Relaxed point defects in Ga3SbAs2 (Cmc21)

Each is one defect in a periodic cell, named by the atoms that it adds and removes. Nearby atoms may have rearranged, and its site needn't be the most stable one. Unless it was free, the lattice is the bulk crystal's, which may come from another functional.

One interstitial As atom (As17Ga24Sb8, charge +3), loosely relaxed in r2SCAN:
49
Lattice="-8.2078 0 6.7605 -8.2078 0 -6.7605 -6.1558 -10.6731 0" pbc="T T T"
As -10.269 -8.618 -4.271
Sb -12.394 -4.686 -4.297
Sb -8.117 -4.674 -4.303
As -6.076 -1.12 -4.266
As -14.386 -8.434 -4.224
As -10.271 -1.14 -4.234
Ga -10.209 -6.323 -3.69
Ga -14.411 -6.137 -3.394
Ga -12.435 -2.096 -3.357
Ga -16.439 -9.497 -3.339
Ga -12.383 -9.523 -3.325
Ga -8.111 -2.063 -3.338
As -10.258 -3.954 -2.669
As -20.533 -9.513 -0.864
As -12.368 -9.514 -0.853
Sb -18.468 -5.998 -0.903
As -12.299 -2.24 -0.871
As -8.197 -2.22 -0.852
As -16.425 -9.509 -0.848
As -8.188 -9.509 -0.846
Sb -10.235 -5.97 -0.839
Sb -14.382 -5.949 -0.81
Sb -6.129 -5.949 -0.802
As -16.411 -2.201 -0.846
As -4.082 -2.2 -0.849
Ga -16.474 -4.529 -0.19
Ga -4.037 -4.53 -0.177
Ga -12.335 -4.565 -0.075
Ga -8.158 -4.545 -0.08
Ga -10.273 -8.6 0.038
Ga -18.478 -8.469 0.008
Ga -14.349 -1.133 -0.001
Ga -10.253 -1.128 0.017
Ga -6.134 -1.142 0.021
Ga -2.034 -1.132 0.032
Ga -14.399 -8.422 0.079
Ga -6.149 -8.431 0.073
As -14.395 -8.391 2.542
As -10.273 -8.404 2.503
Sb -12.305 -4.675 2.517
Sb -8.177 -4.666 2.509
As -10.247 -1.167 2.519
As -6.245 -1.083 2.503
Ga -10.238 -6.077 3.251
Ga -16.371 -9.567 3.428
Ga -12.338 -9.464 3.397
Ga -14.298 -6.107 3.375
Ga -12.278 -2.219 3.448
Ga -8.225 -2.219 3.45

One interstitial As atom (As17Ga24Sb8, charge -1), relaxed in r2SCAN:
49
Lattice="-8.2078 0 6.7605 -8.2078 0 -6.7605 -6.1558 -10.6731 0" pbc="T T T"
As -14.305 -9.915 -5.523
As -10.395 -8.438 -4.285
Sb -12.307 -4.771 -4.266
Sb -8.2 -4.726 -4.277
As -10.351 -1.251 -4.086
As -6.054 -1.223 -4.12
As -14.438 -8.563 -3.578
Ga -14.376 -6.118 -3.526
Ga -10.247 -6.121 -3.501
Ga -8.197 -2.253 -3.306
Ga -12.368 -2.339 -3.207
Ga -16.578 -9.672 -3.088
Ga -12.249 -9.629 -3.124
As -20.438 -9.498 -1.185
As -8.328 -9.476 -1.175
Sb -18.452 -5.95 -0.914
Sb -14.381 -5.962 -0.892
Sb -10.287 -5.935 -0.9
Sb -6.135 -5.864 -0.917
As -16.396 -2.199 -0.781
As -12.402 -2.24 -0.762
As -8.189 -2.241 -0.832
As -12.268 -9.57 -0.666
As -3.947 -2.188 -0.746
As -16.526 -9.582 -0.643
Ga -6.167 -8.41 -0.533
Ga -16.414 -4.554 -0.11
Ga -12.344 -4.579 -0.082
Ga -8.225 -4.574 -0.113
Ga -4.048 -4.537 -0.101
Ga -18.594 -8.409 0.02
Ga -14.396 -8.447 0.024
Ga -10.192 -8.401 -0.007
Ga -10.289 -1.26 0.066
Ga -6.084 -1.254 0.064
Ga -14.428 -0.948 0.135
Ga -1.861 -0.863 0.206
As -14.393 -8.457 2.478
As -10.16 -8.45 2.458
Sb -12.289 -4.771 2.511
Sb -8.204 -4.712 2.494
As -10.263 -1.274 2.541
As -6.15 -1.26 2.537
Ga -12.24 -9.564 3.148
Ga -16.539 -9.583 3.156
Ga -14.363 -6.119 3.24
Ga -10.236 -6.145 3.245
Ga -8.202 -2.239 3.502
Ga -12.269 -2.334 3.566

One interstitial As atom (As17Ga24Sb8, charge -3), loosely relaxed in r2SCAN:
49
Lattice="-8.2078 0 6.7605 -8.2078 0 -6.7605 -6.1558 -10.6731 0" pbc="T T T"
Sb -12.33 -4.687 -4.356
As -10.298 -1.151 -4.353
As -14.368 -8.413 -4.257
As -10.256 -8.408 -4.259
Sb -8.165 -4.723 -4.338
As -6.362 -1.156 -4.097
Ga -14.336 -6.093 -3.521
Ga -16.407 -9.567 -3.393
Ga -10.262 -6.025 -3.449
Ga -12.302 -9.525 -3.339
Ga -12.277 -2.26 -3.106
Ga -8.39 -2.333 -3.11
As -10.425 -3.282 -1.87
Sb -6.175 -5.919 -1.006
As -16.376 -9.642 -0.889
As -8.107 -9.582 -0.949
Sb -18.436 -6.045 -0.942
Sb -14.25 -5.962 -0.92
As -16.49 -2.304 -0.918
As -4.005 -2.276 -0.93
As -12.211 -9.543 -0.836
As -20.587 -9.45 -0.827
Sb -10.238 -6.122 -0.804
As -7.902 -2.153 -0.655
As -12.795 -1.955 -0.622
Ga -12.224 -4.346 -0.261
Ga -16.368 -4.644 -0.188
Ga -4.077 -4.638 -0.194
Ga -8.211 -4.531 -0.159
Ga -10.328 -1.401 -0.171
Ga -2.022 -1.159 -0.051
Ga -18.422 -8.528 0.018
Ga -14.309 -8.484 -0.019
Ga -6.167 -8.328 0.016
Ga -10.111 -8.549 0.063
Ga -5.889 -1.154 0.117
Ga -14.75 -0.998 0.215
Sb -12.273 -4.673 2.386
As -10.289 -1.198 2.418
As -14.343 -8.466 2.466
As -10.25 -8.459 2.536
Sb -8.176 -4.714 2.466
As -6.069 -1.156 2.591
Ga -14.319 -6.112 3.138
Ga -10.252 -6.089 3.202
Ga -16.423 -9.561 3.308
Ga -12.324 -9.542 3.434
Ga -12.384 -2.191 3.353
Ga -8.213 -2.209 3.364

One interstitial As atom (As17Ga24Sb8, charge +2, atomic moments summing to 0.6 μB), loosely relaxed in r2SCAN:
49
Lattice="-8.2078 0 6.7605 -8.2078 0 -6.7605 -6.1558 -10.6731 0" pbc="T T T"
As -10.248 -8.602 -4.292
Sb -12.347 -4.689 -4.271
Sb -8.224 -4.72 -4.267
As -10.25 -1.082 -4.271
As -6.079 -1.127 -4.265
As -14.35 -8.412 -4.22
Ga -10.329 -6.317 -3.574
Ga -14.41 -6.096 -3.433
Ga -12.386 -2.094 -3.38
Ga -8.13 -2.094 -3.356
Ga -16.412 -9.47 -3.341
Ga -12.336 -9.524 -3.336
As -10.198 -3.734 -2.53
As -20.53 -9.523 -0.862
As -16.404 -9.519 -0.854
As -8.183 -9.501 -0.855
Sb -18.508 -5.999 -0.903
Sb -10.291 -6.038 -0.887
As -12.268 -2.253 -0.876
As -16.394 -2.229 -0.857
As -8.167 -2.23 -0.858
As -4.066 -2.214 -0.864
As -12.334 -9.508 -0.85
Sb -14.425 -5.953 -0.835
Sb -6.147 -5.96 -0.828
Ga -16.508 -4.55 -0.154
Ga -12.349 -4.601 -0.108
Ga -8.211 -4.593 -0.106
Ga -4.079 -4.536 -0.138
Ga -18.465 -8.48 0.004
Ga -14.343 -1.144 0.002
Ga -10.222 -1.134 0.032
Ga -6.103 -1.135 0.02
Ga -2.017 -1.123 -0.005
Ga -10.249 -8.561 0.083
Ga -14.377 -8.424 0.069
Ga -6.143 -8.435 0.074
As -14.384 -8.384 2.534
As -10.27 -8.419 2.542
Sb -12.333 -4.682 2.492
Sb -8.216 -4.694 2.49
As -10.224 -1.164 2.532
As -6.218 -1.094 2.507
Ga -14.34 -6.084 3.35
Ga -10.281 -6.079 3.253
Ga -16.374 -9.552 3.417
Ga -12.342 -9.474 3.411
Ga -12.271 -2.226 3.428
Ga -8.206 -2.246 3.432

One interstitial As atom (As17Ga24Sb8, charge -2, atomic moments summing to 0.6 μB), relaxed in r2SCAN:
49
Lattice="-8.2078 0 6.7605 -8.2078 0 -6.7605 -6.1558 -10.6731 0" pbc="T T T"
As -14.259 -9.947 -5.529
As -10.434 -8.458 -4.298
Sb -12.319 -4.751 -4.259
Sb -8.212 -4.735 -4.28
As -10.339 -1.272 -4.057
As -6.075 -1.273 -4.051
As -14.426 -8.552 -3.607
Ga -14.393 -6.1 -3.535
Ga -10.266 -6.135 -3.519
Ga -12.378 -2.318 -3.186
Ga -8.209 -2.281 -3.242
Ga -16.552 -9.683 -3.094
Ga -12.262 -9.666 -3.101
As -8.338 -9.499 -1.2
Sb -18.449 -5.962 -0.909
Sb -14.382 -5.939 -0.912
Sb -10.29 -5.94 -0.912
Sb -6.136 -5.887 -0.905
As -8.193 -2.263 -0.785
As -16.361 -2.193 -0.786
As -16.536 -9.583 -0.654
As -12.276 -9.573 -0.657
As -12.409 -2.237 -0.742
As -3.919 -2.186 -0.723
Ga -6.171 -8.45 -0.562
Ga -12.343 -4.575 -0.084
Ga -8.225 -4.595 -0.093
Ga -16.416 -4.541 -0.126
Ga -4.046 -4.537 -0.101
Ga -18.637 -8.43 -0.004
Ga -14.409 -8.422 0.002
Ga -10.179 -8.406 -0.039
Ga -10.296 -1.264 0.075
Ga -6.071 -1.264 0.063
Ga -14.403 -0.893 0.181
Ga -1.802 -0.848 0.24
As -10.107 -8.443 2.421
As -14.397 -8.451 2.451
Sb -12.287 -4.775 2.513
Sb -8.219 -4.684 2.514
As -10.287 -1.256 2.548
As -6.149 -1.229 2.537
Ga -16.55 -9.558 3.137
Ga -12.212 -9.503 3.089
Ga -10.234 -6.153 3.246
Ga -14.371 -6.122 3.244
Ga -8.21 -2.203 3.509
Ga -12.273 -2.344 3.604
As -12.25 -9.491 5.486

One interstitial Sb atom (As16Ga24Sb9, charge +1), loosely relaxed in r2SCAN:
49
Lattice="-8.2078 0 6.7605 -8.2078 0 -6.7605 -6.1558 -10.6731 0" pbc="T T T"
Sb -8.185 -4.772 -4.357
Sb -12.312 -4.634 -4.339
Sb -14.442 -8.367 -4.224
As -10.275 -8.299 -4.207
As -10.403 -0.996 -4.185
Ga -7.333 -2.4 -3.898
Ga -10.315 -5.971 -3.457
Ga -14.363 -5.895 -3.479
Ga -12.272 -9.52 -3.315
Ga -16.709 -9.389 -3.302
Ga -12.314 -2.239 -3.336
As -8.494 -0.879 -2.547
Sb -6.161 -5.913 -0.972
As -8.256 -9.453 -0.866
As -20.532 -9.394 -0.921
Sb -18.49 -5.902 -0.93
Sb -14.363 -5.915 -0.9
Sb -10.337 -5.933 -0.878
As -12.276 -2.236 -0.899
As -16.538 -9.478 -0.8
As -12.359 -9.524 -0.828
As -16.377 -2.196 -0.836
As -4.111 -2.177 -0.808
As -8.349 -2.236 -0.535
Ga -16.419 -4.557 -0.188
Ga -4.121 -4.531 -0.173
Ga -14.271 -1.04 -0.196
Ga -6.193 -8.377 -0.072
Ga -8.232 -4.653 -0.143
Ga -12.349 -4.522 -0.086
Ga -14.434 -8.4 -0.006
Ga -10.315 -8.411 0.018
Ga -2.003 -1.079 0.022
Ga -18.512 -8.332 0.089
Ga -6.182 -1.124 0.102
Ga -10.382 -1.073 0.206
As -13.787 -0.915 2.23
As -14.407 -8.39 2.471
As -10.403 -8.28 2.47
Sb -12.303 -4.612 2.499
Sb -8.216 -4.59 2.468
As -6.105 -1.068 2.578
As -10.154 -1.033 2.645
Ga -14.319 -6.08 3.195
Ga -10.26 -5.98 3.236
Ga -16.461 -9.401 3.417
Ga -12.37 -9.423 3.363
Ga -8.135 -2.144 3.444
Ga -12.106 -2.194 3.496

One interstitial Sb atom (As16Ga24Sb9, charge +3), loosely relaxed in r2SCAN:
49
Lattice="-8.2078 0 6.7605 -8.2078 0 -6.7605 -6.1558 -10.6731 0" pbc="T T T"
As -10.245 -8.562 -4.272
Sb -12.384 -4.729 -4.308
Sb -8.128 -4.7 -4.323
As -6.019 -1.082 -4.286
As -14.375 -8.443 -4.231
As -10.273 -1.13 -4.243
Ga -10.227 -6.285 -3.587
Ga -14.412 -6.141 -3.425
Ga -12.526 -2.099 -3.411
Ga -8.011 -2.07 -3.401
Ga -16.427 -9.501 -3.323
Ga -12.344 -9.486 -3.338
Sb -10.256 -3.669 -2.508
As -20.523 -9.502 -0.864
As -12.354 -9.512 -0.864
Sb -18.48 -5.994 -0.901
As -16.414 -2.225 -0.857
As -12.318 -2.237 -0.868
As -4.084 -2.229 -0.86
As -16.415 -9.505 -0.843
As -8.188 -9.52 -0.843
Sb -10.248 -6.06 -0.82
Sb -14.392 -5.967 -0.842
Sb -6.139 -5.966 -0.832
As -8.181 -2.237 -0.85
Ga -16.465 -4.554 -0.191
Ga -4.066 -4.556 -0.17
Ga -12.349 -4.6 -0.076
Ga -8.169 -4.597 -0.062
Ga -18.466 -8.456 0.018
Ga -14.386 -1.114 -0.014
Ga -10.248 -1.111 0.035
Ga -6.108 -1.132 0.002
Ga -2.036 -1.147 0.014
Ga -10.262 -8.617 0.08
Ga -14.383 -8.427 0.078
Ga -6.15 -8.436 0.068
As -14.39 -8.388 2.538
As -10.267 -8.427 2.53
Sb -12.304 -4.693 2.511
Sb -8.195 -4.696 2.52
As -10.243 -1.16 2.527
As -6.298 -1.06 2.477
Ga -14.315 -6.097 3.347
Ga -10.256 -6.091 3.258
Ga -16.378 -9.555 3.425
Ga -12.342 -9.453 3.41
Ga -12.259 -2.238 3.435
Ga -8.241 -2.244 3.44

One interstitial Sb atom (As16Ga24Sb9, charge -1), relaxed in r2SCAN:
49
Lattice="-8.2078 0 6.7605 -8.2078 0 -6.7605 -6.1558 -10.6731 0" pbc="T T T"
As -14.296 -9.973 -5.568
As -10.384 -8.375 -4.263
Sb -12.264 -4.66 -4.256
Sb -8.207 -4.67 -4.232
As -10.367 -1.203 -4.055
As -6.042 -1.206 -4.096
Sb -14.442 -8.426 -3.584
Ga -10.259 -6.068 -3.461
Ga -14.378 -5.846 -3.495
Ga -8.207 -2.19 -3.269
Ga -12.369 -2.27 -3.166
Ga -12.162 -9.63 -3.076
Ga -16.671 -9.66 -3.043
As -20.407 -9.475 -1.195
As -8.34 -9.436 -1.172
Sb -18.435 -5.914 -0.884
Sb -14.364 -5.883 -0.857
Sb -10.291 -5.891 -0.864
Sb -6.131 -5.859 -0.862
As -16.392 -2.168 -0.767
As -8.182 -2.198 -0.802
As -12.388 -2.202 -0.726
As -3.941 -2.146 -0.72
As -16.532 -9.547 -0.605
As -12.255 -9.544 -0.625
Ga -6.152 -8.428 -0.55
Ga -16.41 -4.511 -0.066
Ga -8.217 -4.537 -0.098
Ga -4.042 -4.495 -0.1
Ga -18.598 -8.371 0.043
Ga -14.391 -8.393 0.021
Ga -10.185 -8.36 0.013
Ga -12.328 -4.527 -0.015
Ga -10.279 -1.22 0.106
Ga -6.076 -1.226 0.096
Ga -14.418 -0.921 0.148
Ga -1.84 -0.811 0.232
As -14.396 -8.388 2.485
As -10.185 -8.405 2.474
Sb -8.263 -4.595 2.512
Sb -12.283 -4.728 2.569
As -10.279 -1.19 2.572
As -6.156 -1.213 2.567
Ga -12.259 -9.508 3.139
Ga -16.533 -9.499 3.161
Ga -14.371 -6.059 3.287
Ga -10.229 -6.111 3.28
Ga -8.229 -2.15 3.526
Ga -12.258 -2.288 3.6

One interstitial Sb atom (As16Ga24Sb9, charge -3), loosely relaxed in r2SCAN:
49
Lattice="-8.2078 0 6.7605 -8.2078 0 -6.7605 -6.1558 -10.6731 0" pbc="T T T"
As -10.268 -1.068 -4.56
Sb -12.366 -4.743 -4.383
As -10.228 -8.388 -4.181
As -14.348 -8.346 -4.223
Sb -8.291 -4.689 -4.213
As -6.642 -1.072 -4.021
Ga -12.176 -2.236 -3.712
Ga -16.428 -9.509 -3.467
Ga -10.355 -6.073 -3.457
Ga -14.425 -6.046 -3.479
Ga -12.345 -9.485 -3.283
Ga -8.549 -2.215 -3.266
As -12.287 -2.317 -1.347
As -16.401 -9.569 -0.976
Sb -6.146 -5.966 -0.954
Sb -18.426 -5.959 -0.875
Sb -14.34 -5.963 -0.875
As -20.533 -9.553 -0.829
As -12.292 -9.461 -0.798
Sb -10.29 -5.936 -0.843
As -8.215 -2.322 -0.839
As -4.166 -2.239 -0.818
As -8.226 -9.339 -0.744
As -16.014 -2.253 -0.657
Ga -1.871 -1.129 -0.54
Ga -10.322 -1.319 -0.33
Ga -4.094 -4.602 -0.192
Ga -12.312 -4.462 -0.199
Ga -8.181 -4.625 -0.072
Ga -14.392 -8.449 -0.008
Ga -16.375 -4.57 -0.05
Ga -6.202 -1.129 -0.002
Ga -18.447 -8.502 0.066
Ga -6.097 -8.391 0.071
Ga -10.284 -8.355 0.16
Ga -13.952 -1.132 0.3
Sb -11.652 -0.811 1.772
Sb -12.39 -4.593 2.44
As -6 -1.035 2.449
As -14.348 -8.376 2.463
Sb -8.194 -4.592 2.524
As -10.282 -8.28 2.596
Ga -14.387 -6.052 3.198
Ga -10.303 -5.914 3.285
Ga -12.315 -9.441 3.441
Ga -16.293 -9.428 3.519
Ga -12.866 -2.243 3.547
Ga -7.681 -2.238 3.664
As -9.741 -1.14 3.685

One interstitial Sb atom (As16Ga24Sb9, charge +2, atomic moments summing to 0.6 μB), relaxed in r2SCAN:
49
Lattice="-8.2078 0 6.7605 -8.2078 0 -6.7605 -6.1558 -10.6731 0" pbc="T T T"
As -10.241 -8.556 -4.279
Sb -12.38 -4.719 -4.313
Sb -8.181 -4.716 -4.299
As -10.259 -1.103 -4.261
As -6.046 -1.095 -4.28
As -14.36 -8.431 -4.23
Ga -10.3 -6.262 -3.573
Ga -14.415 -6.114 -3.467
Ga -12.484 -2.114 -3.416
Ga -8.055 -2.099 -3.379
Ga -16.416 -9.489 -3.336
Ga -12.323 -9.501 -3.343
Sb -10.247 -3.603 -2.379
As -20.526 -9.492 -0.861
As -16.407 -9.509 -0.852
As -12.326 -9.515 -0.858
As -8.176 -9.527 -0.858
Sb -18.491 -5.99 -0.907
Sb -14.406 -5.977 -0.876
Sb -6.158 -5.972 -0.862
As -16.398 -2.249 -0.854
As -12.316 -2.242 -0.855
As -4.066 -2.232 -0.87
Sb -10.282 -6.107 -0.846
As -8.135 -2.208 -0.845
Ga -16.465 -4.578 -0.16
Ga -4.093 -4.563 -0.167
Ga -12.353 -4.626 -0.092
Ga -8.198 -4.601 -0.095
Ga -18.458 -8.456 0.018
Ga -14.389 -1.103 -0.001
Ga -10.228 -1.112 0.044
Ga -6.074 -1.128 0.036
Ga -2.02 -1.148 -0.004
Ga -10.236 -8.61 0.099
Ga -14.367 -8.433 0.065
Ga -6.153 -8.434 0.068
As -14.381 -8.391 2.527
As -10.263 -8.429 2.547
Sb -12.324 -4.694 2.503
Sb -8.218 -4.697 2.493
As -10.231 -1.161 2.539
As -6.265 -1.059 2.507
Ga -14.347 -6.093 3.319
Ga -10.274 -6.086 3.25
Ga -16.38 -9.547 3.414
Ga -12.341 -9.449 3.422
Ga -12.268 -2.232 3.424
Ga -8.223 -2.249 3.44

One interstitial Sb atom (As16Ga24Sb9, charge -2, atomic moments summing to 0.6 μB), relaxed in r2SCAN:
49
Lattice="-8.2078 0 6.7605 -8.2078 0 -6.7605 -6.1558 -10.6731 0" pbc="T T T"
As -14.269 -10.017 -5.565
As -10.418 -8.389 -4.274
Sb -12.266 -4.64 -4.253
Sb -8.208 -4.672 -4.23
As -10.346 -1.216 -4.028
As -6.053 -1.238 -4.034
Sb -14.422 -8.406 -3.61
Ga -10.268 -6.077 -3.479
Ga -14.384 -5.819 -3.49
Ga -12.365 -2.245 -3.15
Ga -8.202 -2.202 -3.214
Ga -16.64 -9.662 -3.05
Ga -12.174 -9.653 -3.053
As -8.373 -9.476 -1.204
Sb -18.425 -5.921 -0.873
Sb -14.358 -5.873 -0.866
Sb -10.293 -5.895 -0.877
Sb -6.139 -5.899 -0.849
As -16.36 -2.168 -0.768
As -8.187 -2.22 -0.762
As -12.397 -2.203 -0.712
As -3.928 -2.159 -0.696
As -16.556 -9.559 -0.613
As -12.265 -9.541 -0.617
Ga -6.181 -8.485 -0.571
Ga -8.214 -4.556 -0.082
Ga -16.402 -4.502 -0.075
Ga -4.048 -4.514 -0.101
Ga -18.649 -8.387 0.021
Ga -14.418 -8.384 -0.012
Ga -10.172 -8.362 -0.017
Ga -12.324 -4.524 -0.013
Ga -10.289 -1.237 0.117
Ga -6.071 -1.231 0.099
Ga -14.396 -0.851 0.177
Ga -1.82 -0.831 0.244
As -14.402 -8.378 2.448
As -10.132 -8.393 2.442
Sb -8.271 -4.567 2.526
Sb -12.278 -4.73 2.578
As -10.291 -1.18 2.583
As -6.147 -1.171 2.568
Ga -16.541 -9.474 3.138
Ga -12.235 -9.431 3.086
Ga -14.373 -6.067 3.293
Ga -10.218 -6.114 3.288
Ga -8.221 -2.117 3.536
Ga -12.259 -2.293 3.638
As -12.229 -9.449 5.477

One interstitial Ga atom (As16Ga25Sb8, charge +3), loosely relaxed in r2SCAN:
49
Lattice="-8.2078 0 6.7605 -8.2078 0 -6.7605 -6.1558 -10.6731 0" pbc="T T T"
Ga -10.24 -4.698 -5.514
As -14.388 -8.52 -4.237
As -10.273 -8.431 -4.215
Sb -12.446 -4.693 -4.157
Sb -8.023 -4.661 -4.159
As -10.253 -1.172 -4.219
As -6.121 -1.126 -4.21
Ga -14.512 -6.256 -3.48
Ga -16.453 -9.546 -3.329
Ga -12.312 -9.517 -3.316
Ga -10.219 -6.164 -3.321
Ga -12.305 -2.169 -3.287
Ga -8.181 -2.132 -3.284
Sb -18.488 -6.043 -1.029
Sb -14.3 -6.037 -0.88
Sb -6.259 -6.039 -0.884
As -20.54 -9.51 -0.837
As -16.439 -9.525 -0.838
As -12.312 -9.52 -0.831
As -8.242 -9.531 -0.84
Sb -10.271 -5.94 -0.767
As -16.391 -2.183 -0.832
As -12.303 -2.206 -0.835
As -8.193 -2.191 -0.829
As -4.102 -2.215 -0.841
Ga -16.301 -4.551 -0.282
Ga -4.239 -4.578 -0.264
Ga -12.334 -4.519 -0.122
Ga -8.207 -4.506 -0.129
Ga -2.05 -1.147 0.047
Ga -18.48 -8.478 0.075
Ga -14.376 -8.506 0.06
Ga -10.271 -8.465 0.079
Ga -6.185 -8.501 0.062
Ga -14.327 -1.119 0.062
Ga -10.25 -1.141 0.051
Ga -6.141 -1.132 0.057
As -14.385 -8.517 2.522
Sb -12.327 -4.653 2.488
Sb -8.137 -4.624 2.48
As -10.247 -1.157 2.543
As -6.133 -1.135 2.548
As -10.273 -8.438 2.55
Ga -10.226 -6.048 3.038
Ga -14.193 -6.251 3.28
Ga -16.453 -9.542 3.431
Ga -12.317 -9.526 3.432
Ga -12.297 -2.194 3.457
Ga -8.187 -2.162 3.464

Sb in place of one Ga atom (As32Ga47Sb17, charge +2), relaxed in r2SCAN:
96
Lattice="6.1558 -10.6731 -6.7605 6.1558 10.6731 -6.7605 4.1039 0 13.5209" pbc="T T T"
As 10.257 -1.141 -10.967
Ga 10.258 1.159 -10.09
As 8.192 -2.231 -7.607
As 12.316 -2.112 -7.614
As 10.263 1.163 -7.581
Sb 8.215 4.705 -7.624
Ga 8.136 -4.528 -6.826
Ga 6.153 -8.438 -6.679
Ga 6.146 -1.137 -6.708
Ga 10.196 -1.117 -6.681
Ga 8.204 2.24 -6.689
Ga 12.313 2.247 -6.681
Sb 4.106 -4.7 -4.253
Sb 10.28 5.977 -4.266
As 6.153 -8.421 -4.205
Sb 8.195 -4.693 -4.241
As 6.16 -1.148 -4.203
As 10.246 -1.139 -4.192
As 4.101 2.237 -4.212
As 8.206 2.245 -4.208
As 12.311 2.252 -4.204
Sb 6.154 5.967 -4.249
Ga 6.144 -6.09 -3.474
Ga 10.193 -6.129 -3.476
Ga 4.097 4.58 -3.548
Ga 8.219 4.593 -3.549
Ga 6.158 8.446 -3.371
Ga 4.112 -2.235 -3.311
Ga 8.199 -2.228 -3.293
Ga 12.315 -2.152 -3.296
Ga 6.152 1.151 -3.339
Ga 10.26 1.169 -3.327
Ga 14.361 1.172 -3.322
Sb 6.157 -5.969 -0.873
Sb 10.249 -5.968 -0.874
Sb 3.922 4.621 -0.918
Sb 8.382 4.624 -0.914
Sb 12.317 4.697 -0.876
As 8.205 -9.507 -0.82
As 4.112 -2.247 -0.834
As 8.213 -2.247 -0.822
As 12.315 -2.241 -0.823
As 2.041 1.148 -0.826
As 6.156 1.139 -0.831
As 10.268 1.15 -0.82
As 14.363 1.157 -0.818
Ga 4.112 -4.579 -0.11
Ga 8.201 -4.579 -0.097
Ga 12.307 -4.58 -0.107
Sb 6.15 6.051 -0.092
Ga 10.328 6.148 -0.058
Ga 2.068 -1.158 0.045
Ga 14.377 -1.144 0.045
Ga 6.163 -1.165 0.055
Ga 10.261 -1.154 0.057
Ga 4.108 2.153 0.1
Ga 8.203 2.158 0.108
Ga 12.317 2.238 0.085
Ga 8.282 9.56 0.084
Sb 8.209 -4.7 2.505
Sb 12.302 -4.699 2.495
Sb 10.282 5.982 2.525
As 10.259 -8.421 2.556
As 10.263 -1.15 2.561
As 2.064 -1.148 2.554
As 6.163 -1.148 2.56
As 4.097 2.223 2.565
As 8.206 2.225 2.57
As 12.314 2.253 2.561
As 8.23 9.535 2.574
Sb 6.161 5.95 2.697
Ga 6.163 -6.086 3.28
Ga 10.253 -6.085 3.272
Ga 8.283 4.546 3.289
Ga 12.327 4.583 3.295
Ga 4.113 -2.235 3.438
Ga 12.314 -2.233 3.433
Ga 2.031 1.145 3.434
Ga 6.15 1.141 3.447
Ga 10.272 1.147 3.435
Ga 8.213 -2.237 3.45
Ga 10.277 8.446 3.471
Sb 10.249 -5.979 5.876
As 4.125 -2.228 5.92
As 8.211 -2.247 5.929
As 6.157 1.154 5.946
As 10.258 1.157 5.938
Sb 8.205 4.707 5.895
As 10.268 8.425 5.947
Ga 8.207 -4.572 6.671
Ga 10.267 6.087 6.653
Ga 6.179 -1.141 6.819
Ga 4.113 2.239 6.839
Ga 8.21 2.233 6.829
As 6.164 -1.151 9.325
Ga 6.146 1.15 10.184

Ga in place of one As atom (As31Ga49Sb16, charge -2), relaxed in r2SCAN:
96
Lattice="6.1558 -10.6731 -6.7605 6.1558 10.6731 -6.7605 4.1039 0 13.5209" pbc="T T T"
As 10.277 -1.139 -10.981
Ga 10.265 1.162 -10.099
Sb 8.217 4.7 -7.651
As 8.207 -2.233 -7.633
As 12.314 -2.244 -7.596
As 10.258 1.152 -7.585
Ga 8.22 -4.554 -6.849
Ga 6.172 -8.421 -6.694
Ga 10.252 -1.161 -6.71
Ga 8.196 2.239 -6.682
Ga 12.308 2.254 -6.694
Ga 6.162 -1.151 -6.645
Sb 6.164 5.969 -4.266
Sb 10.276 5.993 -4.258
As 6.16 -8.401 -4.207
Sb 4.085 -4.676 -4.243
Sb 8.253 -4.685 -4.243
Ga 6.166 -1.162 -4.236
As 10.272 -1.162 -4.198
As 4.112 2.294 -4.202
As 8.197 2.286 -4.203
As 12.305 2.259 -4.208
Ga 10.265 -6.108 -3.506
Ga 6.164 -6.04 -3.52
Ga 4.082 4.616 -3.491
Ga 8.236 4.605 -3.494
Ga 6.147 1.067 -3.37
Ga 10.236 1.153 -3.361
Ga 14.366 1.165 -3.352
Ga 4.179 -2.162 -3.329
Ga 8.143 -2.174 -3.334
Ga 12.314 -2.214 -3.332
Ga 6.162 8.433 -3.318
Sb 6.153 -5.956 -0.898
Sb 10.264 -5.967 -0.894
Sb 4.097 4.708 -0.878
Sb 8.21 4.702 -0.883
Sb 12.317 4.706 -0.872
As 8.21 -9.511 -0.818
As 4.087 -2.251 -0.83
As 8.233 -2.26 -0.833
As 12.316 -2.24 -0.843
As 10.258 1.145 -0.835
As 2.058 1.152 -0.834
As 6.16 1.168 -0.832
As 14.372 1.161 -0.838
Ga 4.102 -4.57 -0.098
Ga 8.214 -4.583 -0.105
Ga 12.322 -4.584 -0.122
Ga 6.159 6.088 -0.107
Ga 10.258 6.09 -0.104
Ga 6.163 -1.147 0.013
Ga 14.375 -1.146 0.031
Ga 8.217 9.524 0.041
Ga 2.066 -1.153 0.051
Ga 10.257 -1.159 0.062
Ga 4.123 2.232 0.067
Ga 8.2 2.232 0.068
Ga 12.311 2.235 0.063
Sb 8.213 -4.718 2.495
Sb 12.301 -4.676 2.481
As 6.168 -1.141 2.53
As 4.111 2.228 2.549
As 12.307 2.235 2.542
As 8.21 2.266 2.544
Sb 6.163 5.976 2.5
Sb 10.278 5.979 2.502
As 10.269 -8.407 2.554
As 2.054 -1.142 2.565
As 10.257 -1.141 2.567
As 8.213 9.529 2.553
Ga 6.156 -6.08 3.287
Ga 10.268 -6.073 3.294
Ga 8.221 4.602 3.269
Ga 12.335 4.575 3.257
Ga 8.193 -2.251 3.435
Ga 4.123 -2.218 3.442
Ga 12.327 -2.221 3.433
Ga 6.164 1.147 3.424
Ga 2.048 1.161 3.431
Ga 10.252 1.169 3.431
Ga 10.271 8.462 3.427
Sb 10.262 -5.947 5.898
As 4.112 -2.243 5.926
As 8.218 -2.238 5.893
As 10.264 1.142 5.911
As 6.165 1.151 5.938
Sb 8.217 4.701 5.875
As 10.266 8.428 5.916
Ga 10.27 6.088 6.647
Ga 8.201 -4.556 6.673
Ga 6.18 -1.158 6.811
Ga 4.118 2.247 6.83
Ga 8.229 2.235 6.84
As 6.156 -1.161 9.321
Ga 6.175 1.155 10.156
